Relaxed structures from a DFT study of N on C's site next to a vacancy of Si in SiC (F-43m); 3C polytype

They can include metastable forms, forms that only their symmetry keeps from distorting, and reference structures, such as a clean host or a free molecule. Many lattices were held, and may come from another functional. Learned potentials proposed many of the starting structures, and made any amorphous part.

A supercell with the defect (107 C, 1 N and 107 Si atoms, net moment 3 μB), relaxed in HSE06:
215
Lattice="0 13.0701 0 -13.0701 0 0 0 0 13.0701" pbc="T T T"
Si -0.002 0 -0.001
Si -10.892 2.177 0.001
Si -6.539 2.174 0.003
Si -13.066 4.355 0.004
Si -8.715 4.353 0.001
Si -10.891 6.534 -0.001
Si -2.178 6.535 -0.001
Si -8.713 8.711 -0.001
Si -4.358 8.718 0.004
Si -10.892 10.891 0
Si -6.537 10.892 0.001
Si -2.179 10.893 -0.001
Si -8.715 13.068 0.001
Si -4.361 13.069 0.001
C -11.982 1.089 1.089
C -7.627 1.086 1.091
C -3.27 1.089 1.088
C -9.803 3.265 1.09
C -5.447 3.266 1.089
C -1.096 3.266 1.083
C -11.977 5.445 1.09
C -7.624 5.443 1.088
C -3.269 5.444 1.086
C -9.802 7.623 1.088
C -5.447 7.617 1.083
C -1.088 7.625 1.088
C -11.981 9.803 1.088
C -7.625 9.801 1.089
C -3.268 9.806 1.09
C -9.804 11.98 1.09
C -5.448 11.98 1.09
C -1.09 11.982 1.088
Si -10.892 0 2.179
Si -6.537 -0.001 2.178
Si -2.179 0.001 2.177
Si -8.714 2.176 2.178
Si -4.358 2.178 2.178
Si -0.003 2.178 2.176
Si -10.89 4.356 2.176
Si -6.535 4.355 2.179
Si -2.179 4.356 2.176
Si -13.068 6.536 2.175
Si -8.712 6.534 2.177
Si -4.357 6.534 2.177
Si -10.89 8.714 2.177
Si -6.536 8.711 2.176
Si -2.177 8.716 2.175
Si -8.713 10.891 2.179
Si -4.358 10.894 2.176
Si 0 10.893 2.177
C -9.802 1.089 3.269
C -5.447 1.088 3.266
C -1.09 1.089 3.266
C -11.976 3.266 3.263
C -7.625 3.266 3.266
C -3.268 3.268 3.268
C -9.803 5.445 3.263
C -5.445 5.445 3.268
C -1.086 5.447 3.262
C -11.979 7.625 3.265
C -7.624 7.624 3.266
C -3.266 7.627 3.262
C -9.802 9.803 3.267
C -5.447 9.807 3.263
C -1.088 9.804 3.265
C -11.981 11.981 3.267
C -7.625 11.981 3.269
C -3.268 11.98 3.263
Si -13.062 4.358 4.348
Si -2.174 6.54 4.349
Si -4.355 8.722 4.348
Si -8.713 0 4.358
Si 0 0.001 4.357
Si -10.889 2.177 4.359
Si -6.536 2.177 4.355
Si -2.178 2.178 4.356
Si -8.718 4.355 4.352
Si -4.356 4.358 4.358
Si -10.889 6.536 4.354
Si -6.535 6.535 4.357
Si -13.067 8.717 4.353
Si -8.712 8.714 4.356
Si -10.89 10.893 4.356
Si -6.536 10.894 4.359
Si -2.177 10.895 4.354
Si -4.358 13.066 4.352
C -11.979 1.089 5.446
C -7.623 1.091 5.45
C -3.269 1.078 5.435
C -5.448 3.266 5.443
C -1.075 3.268 5.432
C -11.975 5.447 5.443
C -7.636 5.444 5.435
C -3.261 5.452 5.438
C -9.801 7.625 5.444
C -5.445 7.638 5.432
C -1.085 7.628 5.442
C -11.979 9.804 5.444
C -7.624 9.804 5.446
C -3.266 9.808 5.443
C -9.802 11.982 5.446
C -1.088 11.982 5.444
C -9.796 3.266 5.452
C -5.447 11.987 5.452
Si -10.891 0.001 6.536
Si -6.537 0.009 6.547
Si -2.178 0 6.535
Si -8.705 2.177 6.547
Si -4.367 2.172 6.527
Si 0 2.178 6.535
Si -6.541 4.346 6.527
Si -10.89 4.356 6.536
Si -2.163 4.376 6.519
Si -13.063 6.54 6.53
Si -8.712 6.535 6.535
Si -4.338 6.55 6.519
Si -10.889 8.716 6.533
Si -6.535 8.713 6.535
Si -2.174 8.721 6.53
Si -13.068 10.895 6.533
Si -8.712 10.893 6.536
Si -4.357 10.893 6.536
C -3.131 3.141 7.487
C -5.572 5.583 7.487
C -9.801 1.089 7.627
C -5.447 1.11 7.649
C -1.079 1.078 7.626
C -11.981 3.268 7.624
C -7.604 3.266 7.648
C -9.8 5.444 7.626
C -1.081 5.452 7.618
C -11.975 7.627 7.623
C -7.636 7.635 7.626
C -3.261 7.632 7.618
C -9.804 9.806 7.625
C -5.445 9.802 7.624
C -1.086 9.808 7.623
C -11.977 11.98 7.625
C -7.624 11.982 7.627
C -3.269 11.984 7.626
Si -8.715 -0.001 8.717
Si -4.359 0.002 8.715
Si -10.892 2.178 8.714
Si -2.171 2.172 8.724
Si -8.712 4.355 8.715
Si -0.001 4.357 8.712
Si -10.89 6.534 8.714
Si -6.541 6.543 8.724
Si -2.163 6.55 8.694
Si -13.062 8.722 8.711
Si -8.718 8.718 8.715
Si -4.356 8.712 8.712
Si -10.89 10.894 8.714
Si -6.535 10.891 8.715
Si -2.179 10.894 8.713
Si -13.065 13.066 8.714
Si -6.521 2.192 8.757
C -11.98 1.088 9.804
C -7.63 1.084 9.805
C -3.292 1.109 9.804
C -9.802 3.266 9.803
C -1.087 3.265 9.804
C -11.981 5.445 9.802
C -7.604 5.421 9.804
C -9.796 7.617 9.804
C -5.448 7.626 9.804
C -1.075 7.638 9.801
C -11.976 9.807 9.804
C -7.625 9.804 9.804
C -3.268 9.802 9.802
C -9.803 11.98 9.805
C -5.447 11.981 9.803
C -1.096 11.987 9.804
N -5.569 3.145 9.925
C -3.131 5.583 9.929
Si -10.892 -0.001 10.893
Si -2.19 0.009 10.893
Si -13.068 2.177 10.892
Si -8.716 2.174 10.896
Si -4.4 2.192 10.877
Si -6.521 4.313 10.878
Si -2.171 4.345 10.898
Si -10.892 4.355 10.892
Si -8.705 6.523 10.893
Si -4.367 6.542 10.897
Si 0 6.535 10.892
Si -10.889 8.711 10.893
Si -6.536 8.715 10.893
Si -2.178 8.714 10.891
Si -8.714 10.891 10.893
Si -4.358 10.891 10.892
Si -0.002 10.894 10.892
Si -6.539 13.067 10.896
C -9.805 1.086 11.983
C -5.449 1.084 11.986
C -1.093 1.091 11.979
C -11.98 3.266 11.982
C -7.63 3.264 11.986
C -3.292 3.266 11.96
C -9.801 5.443 11.98
C -5.447 5.421 11.96
C -1.079 5.444 11.992
C -11.979 7.624 11.981
C -7.622 7.62 11.979
C -3.269 7.634 11.992
C -9.802 9.801 11.981
C -5.447 9.804 11.982
C -1.09 9.804 11.981
C -11.982 11.981 11.981
C -7.627 11.978 11.983
C -3.27 11.982 11.98
Si -2.19 2.177 13.061
Si -4.358 4.354 13.068
Si -6.537 6.523 13.061
Si 0 8.713 13.069

A supercell with the defect (107 C, 1 N and 107 Si atoms, net moment 1 μB), relaxed in HSE06:
215
Lattice="0 13.0701 0 -13.0701 0 0 0 0 13.0701" pbc="T T T"
Si -0.003 0.001 -0.001
Si -10.893 2.177 0.001
Si -6.54 2.172 0.004
Si -13.068 4.355 0.001
Si -8.715 4.352 0.002
Si -8.713 8.711 0
Si -4.358 8.718 0.004
Si -10.892 10.891 0
Si -6.537 10.891 0.002
Si -8.715 13.068 0.002
Si -4.361 13.067 0.003
C -11.983 1.089 1.089
C -7.628 1.086 1.093
C -3.27 1.089 1.088
C -9.804 3.265 1.09
C -5.447 3.266 1.089
C -1.096 3.266 1.082
C -11.977 5.445 1.089
C -7.624 5.443 1.088
C -3.269 5.444 1.086
C -9.801 7.623 1.089
C -5.447 7.617 1.083
C -1.088 7.625 1.087
C -11.98 9.802 1.089
C -7.625 9.8 1.09
C -3.268 9.806 1.09
C -9.804 11.979 1.091
C -5.448 11.979 1.091
C -1.09 11.982 1.088
Si -10.892 0 2.179
Si -2.179 0.001 2.177
Si -8.715 2.176 2.179
Si -4.358 2.177 2.178
Si -0.003 2.178 2.176
Si -10.89 4.356 2.177
Si -6.535 4.355 2.179
Si -2.179 4.357 2.175
Si -13.067 6.536 2.174
Si -8.712 6.534 2.178
Si -4.356 6.534 2.176
Si -10.89 8.713 2.177
Si -6.535 8.71 2.177
Si -2.176 8.716 2.174
Si -8.713 10.89 2.18
Si -4.357 10.893 2.176
Si 0.001 10.893 2.177
Si -6.537 13.068 2.179
C -9.802 1.088 3.27
C -5.447 1.088 3.266
C -1.09 1.09 3.266
C -11.976 3.266 3.264
C -7.625 3.265 3.266
C -3.267 3.268 3.267
C -9.801 5.445 3.266
C -5.445 5.445 3.267
C -1.085 5.447 3.261
C -11.978 7.625 3.266
C -7.623 7.623 3.268
C -3.266 7.627 3.261
C -9.801 9.802 3.268
C -5.446 9.806 3.264
C -1.088 9.805 3.265
C -11.98 11.981 3.268
C -7.625 11.98 3.27
C -3.268 11.98 3.263
Si -13.062 4.359 4.348
Si -2.172 6.541 4.347
Si -4.353 8.721 4.348
Si -8.713 0 4.359
Si 0.001 0.002 4.357
Si -10.889 2.178 4.36
Si -6.536 2.176 4.354
Si -2.178 2.179 4.356
Si -8.714 4.354 4.355
Si -4.354 4.358 4.356
Si -10.888 6.536 4.355
Si -6.532 6.534 4.358
Si -13.066 8.717 4.353
Si -8.711 8.712 4.357
Si -10.89 10.893 4.356
Si -6.536 10.893 4.359
Si -2.176 10.895 4.354
Si -4.358 13.066 4.352
C -11.98 1.09 5.447
C -7.622 1.091 5.45
C -3.27 1.079 5.436
C -5.447 3.264 5.44
C -1.076 3.27 5.432
C -11.975 5.447 5.443
C -7.627 5.442 5.442
C -3.259 5.454 5.434
C -9.799 7.624 5.446
C -5.442 7.636 5.434
C -1.085 7.629 5.441
C -11.978 9.804 5.445
C -7.623 9.802 5.447
C -3.265 9.809 5.442
C -9.801 11.981 5.447
C -1.088 11.983 5.445
C -9.795 3.266 5.453
C -5.447 11.987 5.452
Si -10.891 0.002 6.536
Si -6.537 0.009 6.547
Si -2.179 0.001 6.534
Si -8.703 2.177 6.548
Si -4.369 2.174 6.527
Si -0.001 2.179 6.535
Si -6.53 4.34 6.533
Si -10.889 4.356 6.536
Si -2.165 4.378 6.518
Si -13.063 6.54 6.53
Si -8.709 6.533 6.537
Si -4.331 6.55 6.52
Si -10.887 8.715 6.534
Si -6.532 8.712 6.535
Si -2.172 8.723 6.529
Si -13.067 10.896 6.533
Si -8.712 10.892 6.536
Si -4.356 10.894 6.536
C -3.144 3.155 7.488
C -5.542 5.567 7.502
C -9.801 1.09 7.627
C -5.447 1.11 7.649
C -1.084 1.083 7.626
C -11.982 3.268 7.625
C -9.798 5.443 7.627
C -1.083 5.453 7.617
C -11.975 7.627 7.623
C -7.627 7.628 7.627
C -3.259 7.636 7.616
C -9.801 9.804 7.625
C -5.445 9.803 7.625
C -1.085 9.809 7.623
C -11.977 11.981 7.625
C -7.624 11.982 7.627
C -3.269 11.984 7.626
C -7.601 3.265 7.651
Si -4.359 0.002 8.715
Si -10.892 2.179 8.715
Si -2.179 2.179 8.725
Si -8.71 4.354 8.716
Si -0.002 4.358 8.712
Si -10.889 6.533 8.714
Si -6.53 6.536 8.729
Si -2.165 6.552 8.692
Si -13.062 8.722 8.711
Si -8.714 8.715 8.716
Si -4.354 8.714 8.712
Si -10.89 10.893 8.714
Si -6.535 10.891 8.715
Si -2.179 10.894 8.713
Si -13.068 13.068 8.714
Si -8.716 13.068 8.718
Si -6.521 2.189 8.762
C -11.981 1.089 9.804
C -7.632 1.081 9.806
C -3.294 1.11 9.804
C -9.802 3.266 9.804
C -1.09 3.267 9.803
C -11.982 5.445 9.802
C -7.601 5.419 9.805
C -9.795 7.616 9.804
C -5.447 7.629 9.806
C -1.076 7.638 9.8
C -11.976 9.806 9.804
C -7.625 9.804 9.804
C -3.267 9.803 9.802
C -9.804 11.979 9.805
C -5.447 11.981 9.804
C -1.096 11.988 9.804
N -5.575 3.136 9.934
C -3.144 5.581 9.914
Si -10.893 -0.001 10.893
Si -2.191 0.01 10.893
Si -8.717 2.172 10.897
Si -4.405 2.189 10.88
Si 0 2.178 10.892
Si -6.521 4.308 10.881
Si -2.179 4.345 10.891
Si -10.892 4.355 10.891
Si -8.703 6.522 10.893
Si -4.369 6.543 10.896
Si -0.001 6.535 10.89
Si -10.889 8.71 10.892
Si -6.536 8.716 10.893
Si -2.178 8.714 10.891
Si -8.715 10.891 10.894
Si -4.358 10.892 10.892
Si -0.003 10.894 10.892
Si -6.54 13.066 10.898
C -9.806 1.086 11.984
C -5.45 1.08 11.99
C -1.094 1.092 11.978
C -11.981 3.266 11.981
C -7.632 3.263 11.989
C -3.294 3.266 11.96
C -9.801 5.442 11.98
C -5.447 5.421 11.96
C -1.084 5.444 11.987
C -11.98 7.623 11.98
C -7.622 7.62 11.979
C -3.27 7.634 11.991
C -9.802 9.8 11.981
C -5.447 9.804 11.982
C -1.09 9.804 11.98
C -11.983 11.981 11.981
C -7.628 11.977 11.984
C -3.27 11.982 11.981
Si -2.191 2.177 13.06
Si -4.359 4.354 13.068
Si -10.89 6.534 13.068
Si -6.537 6.522 13.061
Si -2.179 6.535 13.068
Si 0.001 8.713 13.068
Si -2.179 10.893 13.068
